Relaxed structures from a DFT study of these cases:
- an O vacancy near the interface of amorphous Al2O3 on amorphous In3GaZn2O8
- an O vacancy with added H near the interface of amorphous Al2O3 on amorphous In3GaZn2O8

They can include metastable forms and reference structures, such as a clean host or a free molecule. Learned potentials proposed many of the starting structures, and made any amorphous part.

A periodic cell (Al52Ga10HIn30O157Zn20, charge +3), relaxed in r2SCAN:
270
Lattice="11 0 0 0 11 0 0 0 26.1985" pbc="T T T"
O 0.339 10.012 0.23
O 7.538 9.413 0.285
In 8.227 3.474 0.396
O 5.437 7.055 0.394
In 2.548 3.688 0.609
Zn 3.629 0.29 0.75
Zn 6.932 0.199 0.78
Ga 5.704 5.215 0.989
O 9.182 5.159 0.978
O 6.012 3.184 1.121
In 3.444 7.392 1.144
In 9.411 9.084 1.103
O 1.314 7.685 1.204
O 3.839 5.156 1.41
In 0.07 5.98 1.429
Zn 0.063 2.388 1.631
O 9.198 2.208 1.697
O 3.284 9.633 1.734
O 3.311 2.005 1.875
Zn 1.349 9.691 1.966
O 1.03 3.954 2.285
O 5.861 0.096 2.41
O 9.444 7.448 2.411
O 0.879 0.759 2.573
O 8.866 10.51 2.578
O 6.495 5.659 2.691
Zn 8.43 5.707 2.69
In 5.345 2.106 2.767
O 4.013 7.22 3.175
Ga 2.361 1.527 3.44
Zn 4.135 5.144 3.396
Ga 10.332 0.085 3.526
Zn 8.9 2.729 3.511
In 4.316 9.474 3.541
O 0.577 6.49 3.645
O 0.229 9.413 3.616
O 7.179 1.975 3.907
O 9.435 4.514 4.01
Ga 10.195 7.714 4.108
In 7.286 10.711 4.122
O 4.712 3.489 4.208
O 6.16 8.948 4.246
O 3.613 0.402 4.251
In 0.645 4.421 4.335
Zn 2.341 7.096 4.254
In 6.376 6.89 4.531
O 10.064 1.515 4.616
O 2.664 5.272 4.821
O 1.792 2.558 4.862
O 8.515 7.129 5
O 2.967 8.71 5.157
Zn 1.188 9.453 5.327
O 8.867 10.186 5.549
In 6.372 2.88 5.609
O 6.834 4.991 5.674
O 10.831 8.104 5.897
Zn 4.364 0.546 6.01
O 6.422 0.554 6
In 8.946 5.052 6.037
In 3.207 3.823 6.101
O 5.187 6.948 6.28
O 0.086 4.814 6.36
In 9.137 1.06 6.466
Zn 1.21 1.527 6.45
O 4.597 2.391 6.66
O 8.195 3 6.777
In 8.845 8.435 6.78
O 1.341 10.619 6.794
Zn 0.387 6.579 7.049
In 3.879 8.288 7.045
Zn 5.852 5.469 7.307
O 10.697 1.694 7.6
O 9.348 6.496 7.643
O 4.342 10.342 7.573
O 2.151 2.83 7.66
O 1.77 7.818 7.836
O 7.174 8.841 7.962
In 6.433 10.854 8.024
O 4.196 4.724 8.131
Ga 0.894 9.526 8.166
O 8.342 0.625 8.419
In 4.006 2.609 8.723
O 10.152 9.288 8.835
In 7.804 2.826 8.861
In 0.409 3.051 8.922
O 5.953 1.776 9.024
O 6.852 4.899 8.966
Zn 8.68 5.668 9.241
O 4.358 8.059 9.164
O 9.551 3.936 9.649
Zn 2.328 7.609 9.742
In 3.874 10.167 9.714
In 6.552 8.139 9.785
O 1.767 9.78 9.787
O 3.278 1.153 10.037
In 4.872 5.285 10.055
In 9.348 0.143 10.157
O 1.835 3.716 10.303
Ga 10.134 8.149 10.35
O 5.976 10.137 10.256
O 8.507 7.239 10.447
O 10.856 1.513 10.499
O 0.546 7.019 10.517
Zn 1.509 0.553 10.684
O 4.646 3.361 10.844
O 8.044 1.801 10.885
Zn 6.076 1.961 11.037
O 3.225 6.39 10.999
O 6.022 6.63 11.224
In 1.4 5.367 11.509
Ga 2.989 2.855 11.588
O 9.856 9.55 11.603
In 9.479 3.058 11.726
O 3.554 9.515 11.932
Zn 7.853 6.401 12.184
Zn 5.415 10.421 12.197
In 4.466 7.586 12.286
O 2.139 1.404 12.373
O 10.847 4.421 12.518
O 7.94 4.481 12.569
O 5.519 1.21 12.724
O 2.761 4.265 12.794
O 6.036 8.817 12.946
O 10.03 1.639 13.351
Ga 9.832 8.914 13.381
O 8.513 7.601 13.601
In 2.323 9.371 13.615
Ga 0.863 1.464 13.657
O 0.506 8.235 13.845
O 3.335 7.397 13.997
Al 0.122 4.31 14.24
Zn 3.115 5.39 14.186
Al 7.91 4.199 14.28
Ga 6.114 1.438 14.411
O 1.214 10.9 14.541
O 7.589 2.511 14.681
In 7.03 8.783 14.69
O 0.98 2.894 14.786
O 1.12 5.617 14.788
O 9.268 9.976 14.815
H 3.844 2.059 14.903
O 9.526 4.632 14.978
In 9.234 1.161 15.247
O 4.69 2.208 15.347
O 7.198 5.534 15.286
Al 0.589 7.239 15.327
O 6.564 10.905 15.295
O 3.053 9.406 15.617
O 3.919 5.792 15.922
O 5.548 7.632 15.9
Al 8.879 6.033 15.957
O 9.945 7.458 16.046
Al 3.599 7.694 15.951
Al 5.682 5.793 16.315
Al 1.801 10.519 16.263
O 2.79 3.645 16.494
O 1.883 7.156 16.497
Al 9.516 9.325 16.54
Al 1.224 2.689 16.608
O 10.42 2.14 16.717
Al 2.147 5.315 16.74
O 2.071 1.151 16.824
O 7.717 8.844 16.765
Al 4.344 3.027 16.949
O 0.252 9.764 16.939
O 8.59 0.134 17.08
O 5.709 4.131 17.119
Al 6.797 10.663 17.059
O 0.526 4.385 17.171
Al 9.831 3.672 17.45
O 8.851 5.199 17.493
O 5.394 9.743 17.513
Al 6.212 8.099 17.593
O 8.112 2.907 17.674
O 6.566 6.315 17.897
Al 7.247 4.432 18.027
O 3.952 7.726 17.966
O 2.537 10.228 18.152
O 4.219 1.982 18.332
Al 8.225 1.346 18.375
O 2.5 5.361 18.503
Al 4.013 9.404 18.484
O 6.586 0.749 18.579
Al 2.557 1.119 18.678
Al 0.823 9.603 18.682
O 1.418 2.563 18.798
Al 1.108 4.385 19.141
Al 2.772 6.967 19.099
O 10.16 3.473 19.24
O 10.12 9.078 19.237
O 1.368 8.022 19.282
O 6.709 8.369 19.294
O 0.015 5.746 19.507
O 0.77 0.194 19.58
O 9.329 0.946 19.636
Al 10.913 1.858 19.618
Al 7.188 6.687 19.712
Al 5.182 1.455 19.782
O 7.5 4.693 19.794
Al 9.42 5.021 20.013
Al 10.643 7.427 19.955
O 8.892 6.782 20.072
O 4.469 9.342 20.193
O 3.451 0.813 20.297
Al 9.439 10.294 20.305
Al 6.273 9.607 20.504
O 3.48 6.704 20.706
O 5.952 2.757 20.86
O 1.806 4.242 20.921
O 5.959 6.258 20.923
O 7.946 9.933 21.041
O 5.806 0.311 21.109
O 0.418 1.869 21.333
Al 6.14 4.513 21.294
Al 3.686 10.39 21.425
Al 0.859 0.152 21.505
O 1.988 9.813 21.544
O 9.826 4.604 21.675
Al 2.895 5.393 21.698
O 0.098 7.412 21.68
Al 4.872 7.391 21.815
O 10.335 10.353 21.794
Al 1.342 3.052 22.138
O 6.136 8.677 22.092
Al 6.559 1.594 22.206
O 4.339 4.46 22.22
Al 1.659 8.118 22.429
Al 0.073 5.729 22.575
O 8.188 2.234 22.675
O 3.516 8.34 22.668
Al 7.585 9.48 22.709
O 7.168 4.76 22.808
O 1.851 6.254 22.831
O 2.719 2.302 22.988
Al 8.807 4.027 22.999
O 4.032 10.922 23.168
O 0.632 4.014 23.371
O 7.035 0.019 23.509
O 0.969 0.343 23.453
Al 4.126 3.238 23.469
Al 10.432 9.944 23.495
O 5.58 2.244 23.611
O 5.07 6.625 23.596
O 8.976 8.833 23.56
Al 2.632 0.737 23.837
O 9.778 5.812 23.826
O 0.726 8.753 23.911
Al 6.495 5.743 24.137
Al 8.552 1.466 24.261
Al 4.088 7.958 24.273
Al 5.415 10.821 24.301
Al 9.209 7.3 24.486
O 9.816 0.276 24.621
O 9.337 3.28 24.62
O 7.482 7.068 24.826
O 5.34 9.122 24.844
Al 0.054 3.802 24.993
O 3.99 3.319 25.247
Al 0.536 0.549 25.384
O 2.774 7.934 25.393
O 2.364 0.48 25.518
Al 5.678 2.56 25.546
O 6.449 4.567 25.463
O 7.436 1.75 25.629
Al 0.983 8.34 25.665
O 5.178 0.741 25.807
Al 6.511 8.193 25.817
O 0.521 2.285 25.875
O 10.233 7.696 25.856
O 0.988 4.922 25.985

A periodic cell (Al52Ga10HIn30O157Zn20, charge +1), relaxed in r2SCAN:
270
Lattice="11 0 0 0 11 0 0 0 26.1985" pbc="T T T"
O 7.56 9.468 0.241
O 0.355 10.059 0.208
In 8.257 3.513 0.404
In 2.571 3.726 0.639
O 5.558 7.149 0.622
Zn 6.967 0.233 0.817
Zn 3.631 0.321 0.775
O 9.244 5.176 1.007
Ga 5.742 5.257 1.046
In 3.483 7.437 1.107
In 9.414 9.103 1.078
O 5.996 3.178 1.151
O 1.332 7.722 1.168
O 3.866 5.199 1.419
In 0.106 6.018 1.417
Zn 0.06 2.417 1.625
O 9.193 2.228 1.715
O 3.283 9.658 1.738
O 3.302 2.021 1.913
Zn 1.348 9.71 1.96
O 1.051 3.971 2.273
O 5.858 0.101 2.425
O 9.441 7.488 2.405
O 0.865 0.784 2.568
O 8.852 10.516 2.571
Zn 8.467 5.721 2.708
In 5.34 2.111 2.789
O 6.536 5.612 2.752
O 3.953 7.239 3.173
Zn 4.11 5.157 3.419
Ga 10.324 0.095 3.506
Ga 2.345 1.531 3.472
Zn 8.868 2.715 3.536
O 0.556 6.498 3.621
O 0.233 9.432 3.623
In 4.285 9.443 3.567
O 7.16 1.954 3.948
O 9.435 4.493 4.013
Ga 10.182 7.729 4.115
In 7.262 10.692 4.149
O 4.696 3.497 4.215
O 6.145 8.92 4.234
O 3.55 0.355 4.272
In 0.635 4.42 4.319
Zn 2.305 7.101 4.265
In 6.397 6.869 4.548
O 10.035 1.491 4.625
O 2.64 5.272 4.825
O 1.761 2.559 4.89
O 8.523 7.114 5.005
O 2.927 8.696 5.203
Zn 1.167 9.48 5.357
In 6.307 2.857 5.635
O 8.825 10.155 5.582
O 6.838 4.969 5.676
O 10.822 8.095 5.901
Zn 4.312 0.483 6.035
O 6.352 0.499 6.01
In 8.938 4.989 6.052
In 3.137 3.859 6.177
O 5.144 6.894 6.247
O 0.081 4.816 6.32
In 9.129 1.033 6.486
Zn 1.154 1.575 6.521
O 4.506 2.348 6.631
O 8.124 2.948 6.774
In 8.84 8.399 6.829
O 1.186 10.639 6.845
Zn 0.358 6.552 7.049
In 3.85 8.203 7.082
Zn 5.849 5.453 7.305
O 10.607 1.888 7.575
O 4.296 10.25 7.575
O 2.092 2.847 7.734
O 9.33 6.428 7.657
O 1.737 7.749 7.864
O 7.138 8.749 7.983
In 6.4 10.768 8.029
O 4.15 4.694 8.059
Ga 0.857 9.459 8.183
O 8.317 0.559 8.413
In 3.971 2.527 8.702
O 10.108 9.164 8.796
In 7.752 2.771 8.868
O 6.788 4.839 8.938
O 5.919 1.711 8.998
In 0.354 3.045 9.075
Zn 8.617 5.594 9.247
O 4.345 7.946 9.183
O 9.422 3.858 9.718
In 3.845 10.056 9.742
Zn 2.179 7.503 9.802
In 6.508 8.079 9.848
O 1.718 9.652 9.813
O 3.209 1.028 9.916
In 4.739 5.252 10.01
In 9.263 0.097 10.179
O 5.965 10.104 10.22
Ga 10.072 8.072 10.348
O 1.735 3.82 10.41
O 8.444 7.169 10.445
O 10.82 1.398 10.45
Zn 1.479 0.475 10.641
O 4.545 3.294 10.74
O 0.448 6.942 10.659
O 7.934 1.698 10.912
Zn 5.943 1.863 11.027
O 3.12 6.326 11.025
O 5.957 6.48 11.2
O 9.775 9.522 11.541
Ga 2.9 2.883 11.576
In 9.28 2.944 11.85
In 1.331 5.4 11.896
O 3.596 9.478 11.899
Zn 7.826 6.319 12.177
Zn 5.453 10.354 12.243
O 2.127 1.359 12.29
In 4.403 7.462 12.272
O 10.789 4.08 12.516
O 5.39 1.148 12.722
O 7.9 4.46 12.684
O 6.106 8.649 12.698
O 2.821 4.195 12.86
O 10.066 1.449 13.323
Ga 9.852 8.966 13.32
O 8.578 7.593 13.519
Ga 0.892 1.465 13.604
In 2.42 9.439 13.623
O 0.543 8.399 13.8
O 3.352 7.523 13.988
O 0.824 5.728 14.112
Al 0.001 4.215 14.244
O 5.543 3.575 14.323
Al 7.26 4.039 14.262
Ga 5.967 1.601 14.406
Zn 3.786 4.306 14.414
In 7.004 8.621 14.504
O 7.684 2.333 14.624
O 1.337 10.959 14.555
O 1.012 2.879 14.769
O 9.352 9.963 14.819
O 6.464 10.718 14.928
Al 0.637 7.144 15.058
In 9.292 1.15 15.252
O 9.609 4.37 15.319
O 7.256 5.539 15.338
O 3.065 9.376 15.697
Al 3.606 7.63 15.816
H 5.099 1.635 15.914
O 4.019 5.765 15.878
O 10.018 7.33 15.93
O 5.618 7.643 15.887
Al 8.937 5.884 15.953
O 3.026 3.54 16.297
O 1.886 6.934 16.264
Al 1.843 10.528 16.252
Al 5.741 5.801 16.35
Al 9.667 9.082 16.359
Al 1.289 2.648 16.557
Al 6.838 10.511 16.611
Al 2.367 5.229 16.697
O 7.824 8.852 16.651
O 10.499 2.075 16.76
O 2.144 1.141 16.851
O 0.27 9.753 16.914
O 8.264 0.39 16.994
Al 4.537 2.902 16.961
O 0.714 4.361 17.042
O 5.745 4.161 17.22
Al 9.842 3.67 17.281
O 5.508 9.797 17.466
O 8.893 5.231 17.598
Al 6.354 8.142 17.558
O 8.079 2.928 17.791
O 6.608 6.378 17.928
O 3.921 7.753 17.873
Al 7.282 4.471 18.113
O 2.586 10.255 18.194
O 4.274 1.991 18.408
O 2.595 5.327 18.447
Al 4.072 9.419 18.378
Al 8.03 1.336 18.46
Al 2.578 1.129 18.7
Al 0.832 9.655 18.656
O 1.497 2.602 18.764
Al 2.722 6.986 18.953
O 6.549 0.606 19.119
O 10.259 3.545 19.129
Al 1.137 4.406 19.076
O 1.346 8.045 19.151
O 6.793 8.488 19.272
O 10.146 9.142 19.254
O 0.083 5.806 19.439
O 0.815 0.243 19.542
O 9.37 0.99 19.525
Al 10.94 1.907 19.525
Al 7.229 6.786 19.734
Al 5.131 1.548 19.942
O 7.498 4.782 19.864
Al 9.473 5.07 19.909
Al 10.678 7.481 19.907
O 8.945 6.838 20.029
O 4.528 9.383 20.151
Al 6.391 9.97 20.302
Al 9.499 10.395 20.291
O 3.395 0.906 20.368
O 3.429 6.815 20.555
O 5.943 2.845 20.948
O 1.85 4.336 20.891
O 5.921 6.401 20.889
O 7.985 10.189 21.064
O 0.486 1.935 21.261
Al 6.127 4.646 21.332
Al 4.822 7.784 21.316
O 5.603 0.382 21.35
Al 0.963 0.221 21.474
O 2.095 9.862 21.548
Al 3.808 10.523 21.477
O 9.847 4.659 21.602
Al 2.946 5.521 21.643
O 0.155 7.473 21.621
O 10.432 10.418 21.754
O 6.164 8.806 21.973
Al 1.391 3.128 22.093
O 4.362 4.582 22.198
Al 6.524 1.688 22.308
Al 1.704 8.182 22.396
Al 0.105 5.783 22.51
O 3.618 8.282 22.599
O 8.184 2.299 22.686
Al 7.557 9.582 22.666
O 7.184 4.859 22.827
O 1.879 6.32 22.799
O 2.771 2.427 23.006
Al 8.833 4.115 22.961
O 0.633 4.066 23.33
O 3.999 10.94 23.282
O 1.024 0.441 23.438
Al 10.447 10.004 23.448
Al 4.147 3.414 23.517
O 8.975 8.906 23.486
O 7.017 0.088 23.554
O 5.594 2.403 23.679
O 9.797 5.892 23.748
Al 2.662 0.872 23.884
O 0.747 8.82 23.869
O 4.985 6.418 24.079
Al 6.538 5.753 24.237
Al 4.123 7.888 24.224
Al 8.57 1.535 24.267
Al 9.227 7.376 24.425
Al 5.413 10.788 24.354
O 9.838 0.33 24.577
O 9.348 3.361 24.598
O 7.532 7.109 24.847
O 5.364 9.085 24.823
Al 0.076 3.847 24.965
O 4.006 3.38 25.299
Al 0.543 0.602 25.366
O 2.797 8.022 25.356
O 2.361 0.605 25.56
O 7.464 1.782 25.649
Al 5.687 2.576 25.588
O 6.582 4.595 25.576
Al 1.007 8.398 25.631
O 5.192 0.756 25.829
O 10.253 7.756 25.802
Al 6.529 8.204 25.837
O 0.473 2.33 25.865
O 1.019 4.952 25.968

A periodic cell (Al52Ga10HIn30O157Zn20, charge +3), relaxed in r2SCAN:
270
Lattice="11 0 0 0 11 0 0 0 26.1985" pbc="T T T"
O 0.328 10.001 0.211
O 7.533 9.416 0.272
In 8.232 3.471 0.395
O 5.426 7.066 0.388
In 2.548 3.692 0.617
Zn 3.624 0.292 0.749
Zn 6.923 0.201 0.771
Ga 5.704 5.226 0.982
O 9.167 5.165 0.972
O 6.021 3.196 1.115
In 3.432 7.397 1.131
In 9.4 9.066 1.098
O 1.301 7.676 1.183
O 3.839 5.161 1.405
In 0.066 5.967 1.426
Zn 0.071 2.374 1.623
O 9.205 2.203 1.69
O 3.28 9.632 1.728
O 3.313 2.003 1.879
Zn 1.345 9.68 1.955
O 1.027 3.951 2.273
O 5.862 0.1 2.404
O 9.456 7.439 2.411
O 0.887 0.75 2.565
O 8.875 10.493 2.577
O 6.495 5.67 2.686
Zn 8.432 5.699 2.699
In 5.355 2.11 2.762
O 3.992 7.228 3.164
Ga 2.367 1.514 3.447
Zn 4.149 5.154 3.395
Ga 10.342 0.068 3.522
Zn 8.912 2.717 3.511
In 4.31 9.458 3.544
O 0.588 6.482 3.641
O 0.248 9.404 3.622
O 7.19 1.964 3.904
O 9.446 4.504 4.007
Ga 10.211 7.706 4.112
In 7.292 10.702 4.123
O 4.732 3.496 4.198
O 6.169 8.937 4.216
O 3.604 0.378 4.262
In 0.661 4.413 4.332
Zn 2.344 7.094 4.273
In 6.4 6.889 4.541
O 10.073 1.499 4.607
O 2.679 5.266 4.817
O 1.806 2.553 4.867
O 8.535 7.122 5.002
O 2.977 8.702 5.188
Zn 1.199 9.452 5.346
In 6.386 2.876 5.602
O 8.877 10.171 5.556
O 6.856 4.989 5.673
O 10.848 8.092 5.905
Zn 4.379 0.523 6.017
O 6.421 0.521 5.994
In 8.967 5.034 6.043
In 3.222 3.833 6.117
O 5.205 6.953 6.282
O 0.107 4.813 6.351
In 9.175 1.045 6.47
Zn 1.236 1.532 6.475
O 4.612 2.381 6.635
O 8.203 2.981 6.765
In 8.862 8.418 6.791
O 1.284 10.616 6.822
Zn 0.405 6.569 7.061
In 3.897 8.279 7.079
Zn 5.88 5.476 7.31
O 10.704 1.787 7.577
O 4.346 10.341 7.606
O 2.191 2.82 7.681
O 9.368 6.479 7.651
O 1.781 7.793 7.869
O 7.194 8.804 7.982
In 6.464 10.823 8.022
O 4.224 4.722 8.116
Ga 0.906 9.494 8.193
O 8.384 0.594 8.415
In 4.071 2.592 8.7
In 7.843 2.808 8.851
In 0.449 3.071 8.948
O 10.179 9.254 8.898
O 5.998 1.743 9.002
O 6.876 4.892 8.965
O 4.376 8.042 9.185
Zn 8.693 5.672 9.259
O 9.568 3.939 9.652
Zn 2.347 7.566 9.782
In 6.573 8.128 9.824
O 1.8 9.764 9.799
In 3.905 10.16 9.764
O 3.27 1.18 10.059
In 4.904 5.272 10.062
In 9.342 0.114 10.184
O 6.027 10.139 10.248
O 1.831 3.736 10.35
Ga 10.184 8.108 10.413
O 10.858 1.495 10.495
O 8.539 7.213 10.5
O 0.608 7 10.63
Zn 1.485 0.499 10.675
O 4.691 3.328 10.771
O 8.081 1.807 10.881
Zn 6.122 1.962 11.034
O 3.282 6.358 11.033
O 6.039 6.617 11.256
Ga 3.014 2.733 11.485
In 9.516 3.097 11.704
In 1.549 5.349 11.687
O 9.816 9.514 11.652
O 3.64 9.535 11.918
Zn 7.845 6.404 12.23
Zn 5.492 10.401 12.209
O 2.114 1.314 12.371
In 4.486 7.543 12.373
O 10.897 4.437 12.557
O 7.958 4.456 12.571
O 5.594 1.197 12.719
O 2.939 4.086 12.791
O 6.149 8.784 12.916
O 10.017 1.708 13.365
Ga 9.818 8.852 13.416
Ga 0.836 1.456 13.637
In 2.353 9.476 13.607
O 8.538 7.485 13.762
O 0.511 8.275 13.849
O 3.279 7.593 13.972
Al 7.881 4.199 14.278
Al 0.118 4.348 14.279
Ga 5.971 1.491 14.463
Zn 3.218 3.504 14.501
O 1.145 10.925 14.579
O 1.086 2.925 14.747
In 7.02 8.862 14.725
O 7.535 2.543 14.818
O 9.222 9.951 14.824
O 1.091 5.624 14.896
O 9.499 4.634 14.99
In 9.2 1.104 15.192
O 4.641 2.372 15.302
O 7.14 5.53 15.264
Al 0.621 7.277 15.317
O 6.555 10.972 15.323
O 3.087 9.522 15.639
Al 8.833 6.136 15.833
Al 3.587 7.737 15.788
O 3.903 5.874 15.881
O 5.55 7.721 15.883
O 9.97 7.497 16.076
Al 5.605 5.855 16.268
Al 1.784 10.548 16.285
H 7.551 2.781 16.497
O 2.792 3.669 16.456
O 1.913 7.284 16.484
O 10.357 2.253 16.581
Al 1.178 2.713 16.625
Al 2.227 5.434 16.558
Al 9.528 9.292 16.556
O 7.714 8.922 16.814
O 1.974 1.177 16.904
Al 4.367 3.003 16.948
O 0.229 9.797 16.968
O 8.585 0.269 17.087
Al 6.819 10.759 17.096
O 5.646 4.208 17.154
O 0.554 4.398 17.187
Al 9.856 3.81 17.316
O 7.93 2.971 17.398
O 8.807 5.264 17.402
Al 6.141 8.165 17.61
O 5.418 9.863 17.589
O 6.55 6.385 17.876
Al 7.178 4.619 17.977
O 4.055 7.788 18.011
O 2.513 10.232 18.186
Al 8.277 1.489 18.4
O 4.138 2.011 18.365
O 2.572 5.417 18.39
O 6.601 0.949 18.548
Al 4.015 9.466 18.498
Al 2.474 1.12 18.741
Al 0.82 9.59 18.699
O 1.32 2.627 18.837
Al 2.839 7 19.049
O 9.759 3.3 19.078
Al 1.27 4.448 19.081
O 1.355 7.96 19.237
O 6.703 8.409 19.309
O 10.133 9.042 19.253
O 10.985 5.597 19.479
O 0.767 0.24 19.565
Al 10.827 1.882 19.625
O 9.3 0.88 19.65
O 7.447 4.691 19.738
Al 7.184 6.739 19.702
Al 5.164 1.493 19.783
Al 10.652 7.345 19.895
Al 9.359 4.937 19.97
O 8.901 6.728 20.003
O 4.456 9.357 20.221
O 3.424 0.806 20.338
Al 9.413 10.238 20.311
Al 6.257 9.63 20.531
O 3.482 6.715 20.691
O 5.914 2.795 20.872
O 1.867 4.261 20.891
O 5.968 6.294 20.921
O 5.864 0.352 21.06
O 7.94 9.879 21.067
O 0.374 1.908 21.326
Al 6.111 4.543 21.29
Al 3.608 10.338 21.449
Al 0.827 0.18 21.5
O 1.908 9.787 21.491
O 9.806 4.55 21.628
O 0.078 7.366 21.625
Al 2.907 5.425 21.711
Al 4.857 7.426 21.793
O 10.312 10.369 21.792
Al 1.347 3.078 22.102
O 6.097 8.709 22.121
Al 6.552 1.623 22.19
O 4.343 4.492 22.238
Al 1.615 8.114 22.398
Al 0.049 5.716 22.538
O 3.484 8.386 22.637
O 8.174 2.254 22.67
Al 7.562 9.482 22.735
O 7.149 4.78 22.794
O 1.833 6.269 22.822
O 2.709 2.333 22.978
Al 8.793 4.052 22.997
O 4.014 10.938 23.151
O 0.623 4.033 23.339
O 0.979 0.353 23.423
O 7.03 0.033 23.511
Al 4.123 3.252 23.469
Al 10.409 9.942 23.485
O 5.566 2.242 23.607
O 5.036 6.658 23.576
O 8.961 8.832 23.564
Al 2.629 0.771 23.832
O 9.724 5.81 23.759
O 0.697 8.745 23.884
Al 6.456 5.758 24.12
Al 8.544 1.474 24.247
Al 4.063 7.999 24.248
Al 5.403 10.85 24.289
Al 9.183 7.289 24.472
O 9.816 0.284 24.6
O 9.34 3.288 24.61
O 7.453 7.077 24.809
O 5.321 9.147 24.838
Al 0.065 3.782 24.972
O 3.978 3.317 25.245
Al 0.533 0.539 25.373
O 6.42 4.576 25.442
O 2.757 7.949 25.374
O 2.36 0.474 25.506
Al 5.676 2.575 25.544
O 7.433 1.76 25.619
Al 0.965 8.331 25.646
O 5.171 0.757 25.804
O 10.219 7.677 25.834
Al 6.49 8.206 25.807
O 0.52 2.273 25.859
O 0.98 4.911 25.97
